Relaxed structures from a DFT study of antisite disorder in Al3Zr (I4/mmm); D023 structure, long-range order parameter 0.49, where 1 is ordered and 0 random

They can include metastable forms, forms that only their symmetry keeps from distorting, and reference structures, such as a clean host or a free molecule. Many lattices were held, and may come from another functional. Learned potentials proposed many of the starting structures, and made any amorphous part.

A periodic cell (156 Al and 52 Zr atoms), relaxed in PBEsol with the lattice free:
208
Lattice="-8.1787 -12.2494 -0.0858 12.2273 -8.1391 -0.0228 0.0338 0.1005 17.0142" pbc="T T T"
Al 6.134 -16.307 -0.076
Al -6.331 -12.22 -0.051
Al 4.028 -18.304 -0.033
Al 2.01 -16.278 -0.018
Al 2.081 -12.264 -0.04
Al 0.028 -10.345 0.014
Al 1.923 -8.158 0.046
Al 6.144 -8.077 0.021
Al -0.101 -6.208 0.044
Al 3.893 -6.096 0.041
Al 8.122 -5.988 -0.014
Zr 8.339 -10.025 0.107
Al -1.971 -8.408 0.05
Al 1.832 -4.186 0.074
Al -1.881 -4.035 0.077
Al -2.116 -14.38 1.716
Al -0.014 -12.477 1.947
Zr 4.147 -16.278 1.999
Al 6.177 -14.279 1.958
Al 2.151 -14.238 1.972
Zr -4.256 -12.347 2.045
Zr 4.211 -12.162 1.972
Al 1.988 -10.276 2.029
Al 6.172 -10.056 2.008
Zr -4.056 -8.29 2.023
Zr 3.998 -8.174 1.954
Al 6.063 -6.007 2.017
Zr 3.907 -4.072 2.015
Al 4.024 -20.315 2.061
Al 2.012 -18.228 2.062
Al 0.015 -16.177 2.058
Zr 8.204 -12.275 2.057
Al -2.11 -10.467 2.094
Al 10.313 -10.123 2.137
Al 8.175 -7.886 2.092
Al 1.838 -2.039 2.07
Al -6.184 -10.245 2.161
Al -0.121 -8.419 2.168
Al -1.908 -6.209 2.207
Al -0.098 -4.048 2.307
Zr 1.721 -6.214 2.372
Al -0.194 -10.592 4.023
Al 4.06 -18.261 4.149
Al 0.498 -14.161 4.064
Zr -2.005 -12.784 4.066
Al 2.275 -12.034 4.13
Zr 8.195 -9.961 4.066
Al 8.085 -5.935 4.134
Al 5.982 -3.977 4.112
Al 6.172 -16.293 4.24
Al 2.183 -16.23 4.176
Al -4.37 -14.369 4.195
Al 8.061 -14.262 4.176
Zr 4.2 -14.149 4.189
Al -6.272 -12.264 4.22
Al 6.23 -12.092 4.242
Al 4.334 -10.08 4.178
Al 6.076 -7.953 4.175
Al 10.261 -7.974 4.205
Al 3.985 -6.169 4.183
Al -2.057 -8.242 4.288
Al 1.899 -4.053 4.299
Al -2.113 -3.993 4.298
Al -0.074 -1.989 4.315
Zr -4.039 -10.336 4.358
Zr 1.731 -8.535 4.42
Al -0.224 -6.081 4.45
Zr 0.002 -16.102 6.11
Al 2.101 -18.138 6.246
Al 4.043 -20.278 6.266
Al -2.394 -14.599 6.258
Al -0.274 -12.77 6.302
Al -3.959 -12.395 6.301
Al 4.196 -12.007 6.309
Al 8.201 -12.046 6.272
Al 1.487 -10.678 6.324
Al -6.205 -10.239 6.253
Al 4.041 -8.157 6.28
Al 8.156 -7.866 6.316
Al -2.329 -6.079 6.278
Al 3.816 -4.067 6.302
Al -0.094 -3.982 6.321
Al 4.19 -16.18 6.353
Zr 6.222 -14.081 6.446
Zr -1.779 -10.31 6.424
Zr 10.13 -9.972 6.436
Al -4.096 -8.209 6.351
Zr 1.963 -6.12 6.377
Zr 5.975 -5.958 6.404
Al 1.93 -1.956 6.378
Zr 2.236 -14.018 6.476
Zr 6.215 -10.019 6.484
Al -0.156 -8.021 6.494
Zr -4.136 -10.338 8.263
Al 2.034 -8.215 8.312
Al -0.108 -6.028 8.34
Al 4.176 -18.195 8.376
Al 6.195 -16.258 8.389
Al -1.976 -16.178 8.364
Al 2.115 -16.218 8.387
Al 0.045 -14.312 8.443
Al -4.126 -14.231 8.411
Al -6.192 -12.274 8.421
Al -1.983 -12.326 8.442
Al 4.098 -10.064 8.381
Al -2.086 -8.169 8.41
Al 6.169 -7.961 8.443
Al -4.017 -6.041 8.424
Al 4.012 -6.038 8.398
Al 8.226 -5.872 8.44
Al -2.052 -3.985 8.379
Al 1.986 -3.961 8.383
Al 0.046 -1.906 8.405
Al 4.242 -14.174 8.518
Al 2.148 -12.145 8.531
Al 6.21 -12.101 8.463
Al 0.026 -10.174 8.539
Al 8.187 -9.979 8.504
Al 10.195 -7.863 8.452
Zr 6.085 -10.06 10.425
Zr 10.291 -9.985 10.409
Zr -2.034 -6.104 10.381
Zr 2.041 -6.057 10.364
Zr 5.999 -5.914 10.437
Zr -2.016 -14.272 10.509
Zr 2.055 -14.153 10.532
Al 6.265 -14.029 10.475
Al -4.085 -12.295 10.539
Zr -2.067 -10.266 10.472
Zr 2.13 -10.181 10.47
Al -4.128 -8.147 10.51
Al 4.076 -8.042 10.488
Al 0.022 -3.981 10.455
Al 4.013 -3.957 10.523
Zr 2.173 -18.152 10.563
Zr 4.34 -16.12 10.649
Al -8.101 -12.158 10.568
Al 0.007 -12.207 10.568
Al 4.167 -12.178 10.644
Al 8.197 -12.092 10.565
Zr -6.042 -10.277 10.576
Al 0.003 -8.176 10.574
Al 2.023 -1.937 10.587
Al 0.03 -16.263 10.691
Zr 8.15 -7.866 10.77
Al -4.111 -14.318 12.598
Zr -0.006 -6.114 12.627
Al 2.013 -4.034 12.64
Al 4.149 -18.278 12.711
Al -0.072 -14.205 12.696
Zr 8.072 -14.184 12.697
Al -2.095 -12.263 12.661
Al -6.07 -12.179 12.659
Al 6.114 -12.073 12.737
Al -3.965 -10.183 12.704
Zr 8.125 -10.102 12.724
Zr 2.134 -8.187 12.734
Al -2.101 -8.148 12.655
Al 5.993 -7.942 12.712
Al 4.014 -5.996 12.686
Al 6.005 -4.02 12.729
Zr -1.919 -3.901 12.679
Al 0.077 -1.888 12.703
Al 6.251 -16.432 12.814
Al 4.356 -14.121 12.76
Al 2.108 -12.242 12.778
Zr -0.032 -10.225 12.796
Al 4.227 -10.105 12.758
Al 10.265 -8.033 12.759
Al 8.191 -5.848 12.848
Zr 2.21 -16.006 12.955
Al -4.073 -12.153 14.654
Al -2.005 -6.071 14.707
Al 2.037 -1.836 14.693
Al 4.067 -20.218 14.752
Al 0.005 -16.098 14.81
Al -2.097 -14.248 14.757
Al 0.008 -12.291 14.848
Al 4.176 -12.149 14.835
Al 10.299 -9.971 14.836
Al 6.134 -5.896 14.844
Al 2.037 -18.152 14.881
Al 6.208 -14.186 14.943
Zr 8.31 -12.047 14.943
Al -1.937 -10.309 14.942
Al -6.165 -10.188 14.894
Al 2.092 -10.192 14.901
Zr 8.089 -7.943 14.851
Al 1.994 -6.102 14.857
Zr 3.948 -4.052 14.907
Zr 0.083 -3.983 14.896
Al 4.206 -16.194 14.97
Al 2.176 -14.113 15.019
Al 6.137 -10.095 14.975
Zr -3.971 -8.314 14.992
Zr -0.021 -8.143 14.994
Zr 4.137 -7.988 15.027
Zr -4.236 -14.077 16.746
Al 0.038 -14.235 16.907
Al 4.19 -14.109 16.918
Al -2.019 -12.25 16.894
Al 6.213 -12.114 16.93
Al -4.087 -10.372 16.93
Al 4.097 -10.15 16.928
Al 6.07 -3.983 16.913
Al 10.273 -7.85 16.98
Zr -3.825 -6.074 16.962
Al 0.001 -1.903 16.956

A periodic cell (156 Al and 52 Zr atoms), relaxed in PBEsol with the lattice free:
208
Lattice="9.5575 2.1168 8.5685 1.9644 14.8054 -8.6253 -9.7264 10.6413 8.7512" pbc="T T T"
Al 1.65 14.725 -6.367
Al -0.175 16.733 -6.367
Al 3.774 14.741 -4.472
Al 1.776 8.696 -4.281
Al 1.759 12.707 -4.319
Al -0.274 14.734 -4.255
Al 1.823 16.819 -4.262
Al 5.965 14.857 -2.688
Al 3.969 16.77 -2.433
Zr 3.846 12.628 -2.214
Zr -2.283 14.986 -2.223
Al 1.962 14.833 -2.118
Zr 3.704 8.521 -1.997
Zr -0.205 8.668 -2.043
Al 1.81 10.642 -2.035
Zr -0.099 12.733 -2.003
Zr -0.096 16.946 -1.974
Zr -3.756 21.363 -2.039
Al 1.611 6.384 -1.946
Al 1.935 18.987 -1.853
Al -1.921 19.135 -1.933
Al 6.404 16.888 -0.829
Zr 4.479 14.897 -0.268
Zr 4.325 18.6 -0.316
Zr -0.768 6.148 -0.166
Zr 1.629 4.16 -0.067
Al 2.048 12.869 -0.1
Al 2.111 16.746 -0.078
Zr 9.317 17.018 -0.11
Al 0.075 1.766 0.037
Al 3.699 6.261 -0.05
Al 1.683 8.362 -0.002
Al -0.203 10.764 0.047
Zr -2.583 12.896 0.008
Al 7.47 14.654 -0.019
Al -0.22 14.814 0
Al -4.367 15.055 -0.036
Al -3.867 19.299 0.033
Al -2.119 8.656 0.115
Al 3.786 10.507 0.052
Al 5.761 12.388 0.145
Al -3.664 23.35 0.117
Al -1.917 21.199 0.228
Zr -2.315 16.96 0.308
Al -0.07 19.067 0.262
Zr -5.75 21.433 0.288
Zr 2.157 21.096 0.421
Al 4.222 16.752 1.815
Al 2.2 14.86 1.905
Al 2.324 18.699 1.939
Al 5.88 6.165 1.976
Al 1.611 6.314 1.988
Zr 3.788 8.286 1.982
Zr 0.19 12.805 2.046
Zr 7.137 16.956 2.04
Al 1.844 1.988 2.092
Zr 3.727 4.205 2.087
Zr -0.212 8.653 2.052
Al 5.747 10.431 2.091
Al 3.66 12.572 2.09
Al 5.736 14.368 2.125
Zr 0.067 16.776 2.099
Al 1.93 10.504 2.167
Al -2.022 11.019 2.165
Al 9.223 14.886 2.154
Al -1.777 23.427 2.172
Zr -0.156 4.062 2.276
Al 7.746 12.599 2.329
Al -2.166 14.728 2.317
Al -5.66 19.373 2.266
Zr -7.974 21.287 2.257
Al -5.967 23.434 2.329
Al -1.973 6.458 2.414
Al -4.23 12.74 2.45
Zr 5.213 19.459 2.389
Al -0.119 21.164 2.412
Al -3.923 21.586 2.405
Al 3.945 21.992 2.424
Al -3.456 8.765 2.507
Al -4.261 16.957 2.499
Zr -2.287 19.24 2.474
Al 2.114 16.811 4.047
Al 3.903 2.106 4.109
Al 5.816 4.347 4.118
Al 7.812 6.226 4.087
Al 7.773 10.447 4.102
Al 3.991 14.574 4.146
Al 5.689 8.261 4.185
Al 5.721 12.242 4.196
Al 0.07 14.783 4.246
Al -1.758 25.457 4.208
Al 3.763 6.342 4.263
Zr 1.694 8.432 4.313
Al 3.839 10.359 4.335
Al -0.063 10.743 4.26
Zr -2.055 16.842 4.317
Al 5.323 17.209 4.267
Al 0.043 19.003 4.265
Al 7.546 19.22 4.267
Al -3.94 23.41 4.344
Al 1.864 4.203 4.404
Al -0.03 6.143 4.404
Al -5.722 8.444 4.414
Al 2.002 12.607 4.366
Al -1.939 12.797 4.429
Al 9.39 12.814 4.421
Al 3.411 19.392 4.404
Al 5.748 21.497 4.357
Al -1.958 4.235 4.524
Al -3.74 6.398 4.49
Al -1.613 8.449 4.547
Al -3.733 10.623 4.467
Zr -4.443 14.819 4.464
Zr 7.04 14.75 4.525
Al -2.125 21.244 4.487
Al -6.029 21.263 4.487
Al 1.755 21.482 4.453
Al -0.265 23.228 4.485
Al 3.697 23.559 4.518
Al -7.599 14.768 4.627
Al -4.15 19.051 4.605
Al -5.915 12.425 4.658
Al -6.179 17.133 4.716
Al 7.858 8.381 5.742
Al 6.154 2.104 5.863
Al 4.055 4.256 6.138
Al 2.192 14.981 6.24
Al 7.672 4.18 6.28
Al 9.419 6.282 6.313
Al 0.178 16.931 6.322
Al 3.48 17.432 6.304
Zr 5.524 19.432 6.336
Al 3.866 8.342 6.449
Zr 1.891 6.367 6.54
Al -3.736 8.522 6.524
Zr 5.897 10.231 6.45
Zr 1.967 10.466 6.538
Al 0.211 12.736 6.548
Zr 4.044 12.783 6.493
Zr -1.851 14.734 6.525
Al 5.064 15.364 6.47
Zr -1.994 19.139 6.514
Zr 5.925 6.412 6.57
Zr -1.862 10.627 6.622
Al -3.938 12.765 6.618
Al -3.962 16.898 6.59
Zr 1.753 19.512 6.586
Al -4.039 21.113 6.649
Al -0.221 21.32 6.622
Al 3.756 21.523 6.606
Zr -2.215 23.195 6.635
Zr -1.907 6.339 6.693
Zr -5.746 10.502 6.677
Al -7.829 12.647 6.72
Al 7.207 12.794 6.667
Zr 1.688 23.382 6.679
Al -0.318 25.36 6.735
Al 0.006 8.416 6.814
Al -5.985 14.936 6.814
Al 1.911 17.293 8.458
Al 7.716 5.64 8.594
Al 5.858 8.421 8.627
Al 1.988 8.49 8.603
Al 4.013 10.459 8.62
Al -1.755 12.831 8.614
Al 3.674 6.432 8.741
Al -1.95 8.444 8.704
Al -7.829 10.411 8.721
Al 0.019 10.552 8.662
Al -3.812 10.719 8.665
Al 2.142 12.398 8.736
Al -5.938 12.758 8.695
Zr 0.594 14.772 8.686
Zr -1.615 16.845 8.663
Al -3.92 18.895 8.689
Al -0.001 19.279 8.734
Al 3.841 19.436 8.666
Al -2.106 21.106 8.736
Al 5.291 4.332 8.764
Al 3.629 14.815 8.751
Al -3.812 14.852 8.753
Al 1.839 21.381 8.776
Al -0.37 23.309 8.784
Al 1.569 25.497 8.778
Al 5.523 12.64 8.906
Al -2.06 10.861 10.585
Zr 5.842 6.45 10.663
Zr 1.935 10.325 10.735
Zr -5.79 10.675 10.746
Al 0.14 12.609 10.666
Al -3.875 12.935 10.715
Al -1.567 14.883 10.71
Al 3.394 17.046 10.723
Al 4.218 8.739 10.787
Al 0.378 17.012 10.811
Zr -1.946 18.969 10.776
Al 2.035 19.447 10.83
Al -0.143 21.179 10.792
Al -0.404 8.563 10.883
Al 3.823 12.458 11.022
Al 1.994 14.617 11.121
Al -1.895 13.022 12.587
Zr -0.441 10.638 12.842
Al 0.199 19.095 12.821
Al 1.802 12.489 13.005
Al 0.032 14.893 13.134
Zr -0.278 12.614 15.089
Al 1.715 10.614 15.155

A periodic cell (156 Al and 52 Zr atoms), relaxed in PBEsol with the lattice free:
208
Lattice="-12.3248 4.0601 0.0472 -4.1078 -16.2389 -0.0582 -0.0428 0.0728 16.9412" pbc="T T T"
Al -8.187 -14.18 0.031
Al -10.166 -12.19 -0.027
Al -6.264 -12.169 -0.027
Zr -4.138 -10.089 -0.031
Al -4.122 -6.117 -0.009
Al -8.188 -1.987 0.037
Zr -6.209 -8.155 0.08
Al -4.048 -1.966 0.055
Al -6.041 0.03 0.091
Al -2.099 0.003 0.059
Zr -12.327 -12.193 1.927
Zr -4.117 -16.184 1.967
Al -10.229 -14.17 2.048
Al -6.228 -14.216 2.042
Zr -4.095 -12.301 1.976
Al -6.26 -10.263 2.045
Al -10.252 -10.218 2.028
Zr -12.357 -8.199 2.039
Zr -8.321 -8.045 2.032
Zr -12.588 -4.1 2.019
Zr -8.081 -4.05 1.985
Zr -4.113 -4.012 2.001
Zr -12.37 -0.03 2.01
Zr -8.142 0.045 2.038
Al -14.322 -10.189 2.133
Al -3.942 -8.172 2.106
Al -14.425 -6.229 2.111
Al -6.071 -6.123 2.114
Al -2.147 -6.066 2.099
Zr -10.307 -2.138 2.137
Al -2.049 -1.992 2.112
Al -10.301 2.039 2.104
Al -8.218 -12.247 2.155
Zr -10.331 -5.969 2.234
Al -6.095 -1.96 2.155
Al -4.135 0.11 2.296
Al -6.127 -12.193 4.147
Zr -6.09 -8.201 4.108
Al -8.198 -2.037 4.147
Al -4.085 -14.204 4.2
Al -10.272 -12.258 4.198
Al -4.066 -10.297 4.184
Al -8.304 -10.128 4.181
Al -14.361 -8.192 4.249
Al -10.279 -8.102 4.227
Al -12.374 -6.12 4.223
Al -8.184 -6.092 4.225
Al -6.145 -4.166 4.203
Al -4.049 -2.027 4.19
Al -8.233 -14.158 4.257
Al -14.378 -12.099 4.258
Zr -12.262 -10.205 4.274
Al -4.089 -6.099 4.263
Al -14.385 -4.1 4.27
Zr -1.992 -4.09 4.29
Al -10.281 -4.023 4.295
Al -12.38 -2.153 4.258
Zr -10.355 -0.103 4.318
Al -6.309 0.118 4.266
Al -2.02 0.081 4.267
Zr -12.29 2.107 4.309
Al -8.336 2.121 4.29
Al -6.375 -1.957 6.092
Al -8.251 -12.163 6.336
Al -8.232 -8.094 6.278
Al -14.213 -6.205 6.319
Al -2.006 -6.145 6.319
Al -8.224 -4.015 6.289
Al -4.06 -4.036 6.288
Zr -4.208 -0.093 6.294
Al -4.112 -16.118 6.354
Zr -6.125 -14.076 6.372
Al -4.081 -12.032 6.401
Zr -6.29 -10.201 6.375
Zr -3.926 -8.309 6.352
Al -12.313 -8.112 6.352
Zr -10.3 -6.061 6.417
Zr -6.213 -6.133 6.429
Al -12.392 -4.038 6.416
Al -10.321 -2.062 6.445
Zr -10.275 -14.127 6.472
Al -12.331 -12.107 6.517
Zr -14.425 -10.054 6.539
Zr -10.241 -10.106 6.477
Zr -1.963 -1.964 6.468
Al -12.306 -0.043 6.496
Al -8.382 0.07 6.452
Zr -10.335 2.204 6.578
Zr -6.115 -3.754 8.258
Al -4.08 -6.069 8.42
Al -8.212 -5.997 8.406
Al -8.328 -1.942 8.417
Al -6.232 -0.125 8.375
Al -8.126 -14.251 8.47
Al -4.165 -14.141 8.527
Al -6.194 -12.167 8.531
Al -8.231 -10.123 8.541
Al -6.141 -8.175 8.488
Al -10.289 -8.115 8.515
Al -12.361 -6.05 8.546
Al -10.289 -3.958 8.463
Al -12.335 -2.015 8.532
Al -2.024 0.077 8.514
Al -14.386 -12.061 8.599
Al -10.298 -12.119 8.56
Al -12.309 -10.058 8.573
Al -4.182 -10.145 8.572
Al -14.364 -8.006 8.585
Al -14.411 -4.085 8.579
Al -2.024 -4.053 8.557
Al -3.955 -1.903 8.617
Al -10.396 0.006 8.608
Zr -8.378 2.018 8.73
Al -12.354 2.08 8.682
Zr -10.131 -6.052 10.436
Zr -6.253 -5.977 10.431
Al -4.193 -12.188 10.539
Al -12.324 -12.085 10.543
Al -12.349 -4.002 10.514
Al -8.248 -3.876 10.478
Zr -6.068 1.969 10.47
Al -8.208 -12.175 10.566
Al -6.241 -10.163 10.615
Al -14.391 -10.127 10.562
Al -8.182 -8.152 10.578
Al -4.209 -8.062 10.61
Al -12.312 -8.049 10.596
Al -14.507 -6.005 10.637
Al -2.15 -6.031 10.574
Al -4.131 -3.984 10.58
Zr -6.167 -1.941 10.567
Al -8.386 -0.01 10.606
Al -0.058 0.05 10.601
Al -10.456 2.115 10.65
Al -6.242 -14.198 10.677
Al -10.242 -10.117 10.656
Al -10.412 -1.957 10.667
Al -2.109 -2.035 10.678
Al -12.42 0.028 10.717
Al -4.014 0.005 10.698
Al -10.21 -12.247 12.634
Al -4.237 -10.079 12.64
Zr -14.467 -8.145 12.591
Al -6.228 -7.967 12.63
Al -2.108 -8.003 12.619
Zr -12.3 -5.98 12.598
Zr -8.339 2.078 12.564
Al -8.224 -14.22 12.683
Al -4.203 -14.146 12.69
Al -14.427 -12.067 12.684
Al -6.297 -12.115 12.68
Al -12.252 -10.128 12.65
Al -8.278 -10.101 12.695
Al -10.159 -8 12.706
Al -8.194 -5.852 12.697
Al -4.26 -5.921 12.66
Al -10.261 -3.98 12.706
Al -6.168 -3.941 12.722
Al -2.166 -3.931 12.705
Al -12.367 -1.954 12.677
Zr -8.272 -1.875 12.666
Zr -1.932 -0.072 12.745
Al -6.135 0.084 12.732
Al -4.19 -1.986 12.759
Al -10.365 0.052 12.775
Al -12.3 1.965 12.784
Al -14.407 -10.12 14.635
Al -6.216 -14.199 14.746
Al -10.262 -10.041 14.727
Al -12.327 -8.032 14.664
Zr -4.139 -7.935 14.71
Al -14.421 -6.037 14.703
Zr -12.222 -12.185 14.793
Zr -8.278 -12.133 14.813
Zr -4.346 -12.047 14.786
Al -6.321 -9.961 14.774
Al -8.246 -7.961 14.805
Al -10.316 -5.958 14.817
Al -6.224 -5.991 14.838
Al -2.096 -5.917 14.753
Zr -12.39 -3.861 14.839
Al -6.151 -1.952 14.795
Al -10.291 -1.913 14.825
Al -12.358 0.032 14.819
Al -10.256 2.078 14.84
Al -6.143 2.07 14.762
Al -12.329 4.037 14.822
Zr -4.159 -3.982 14.941
Al -2.068 -1.985 14.883
Zr -8.196 -3.901 14.962
Zr -8.145 0.073 14.984
Zr -4.143 0.061 14.966
Al -4.301 -14.171 16.743
Zr -14.496 -11.992 16.738
Zr -14.375 -8.225 16.715
Al -12.24 -10.095 16.772
Al -10.344 -8.013 16.833
Al -2.149 -7.987 16.754
Al -12.441 -6.047 16.839
Al -8.325 -10.086 16.893
Al -8.287 -6.014 16.883
Al -10.349 -3.994 16.921
Al -6.14 -3.963 16.928
Al -2.061 -3.939 16.87
Al -12.395 -1.913 16.895
Al -10.332 0.072 16.907
Al -12.361 2.095 16.884
Al -8.262 2.124 16.943
